Relaxed crystal structures

YNi2Tl (Pmma), relaxed in r2SCAN:
{"group": "Pmma", "cell": {"a": 5.083, "b": 3.985, "c": 7.084}, "sites": [["Y", "2e", 0.25, 0, 0.2673], ["Ni", "2b", 0, 0.5, 0], ["Ni", "2e", 0.25, 0, 0.8956], ["Tl", "2f", 0.25, 0.5, 0.647]]}

YPt2In (Fm-3m), relaxed in r2SCAN:
{"group": "Fm-3m", "cell": {"a": 6.761}, "sites": [["Y", "4a", 0, 0, 0], ["Pt", "8c", 0.25, 0.25, 0.25], ["In", "4b", 0.5, 0.5, 0.5]]}

LuPt2In (Imm2), relaxed in r2SCAN:
{"group": "Imm2", "cell": {"a": 14.269, "b": 6.537, "c": 4.782}, "sites": [["Lu", "2a", 0, 0, 0.03], ["Lu", "4c", 0.3338, 0, 0.9924], ["In", "2b", 0, 0.5, 0.0248], ["In", "4c", 0.167, 0, 0.4944], ["Pt", "4d", 0, 0.2471, 0.5376], ["Pt", "8e", 0.3332, 0.2489, 0.4883]]}

ScPt2In (I4/mmm), relaxed in r2SCAN:
{"group": "I4/mmm", "cell": {"a": 4.849, "c": 5.95}, "sites": [["Sc", "2a", 0, 0, 0], ["In", "2b", 0, 0, 0.5], ["Pt", "4d", 0, 0.5, 0.25]]}
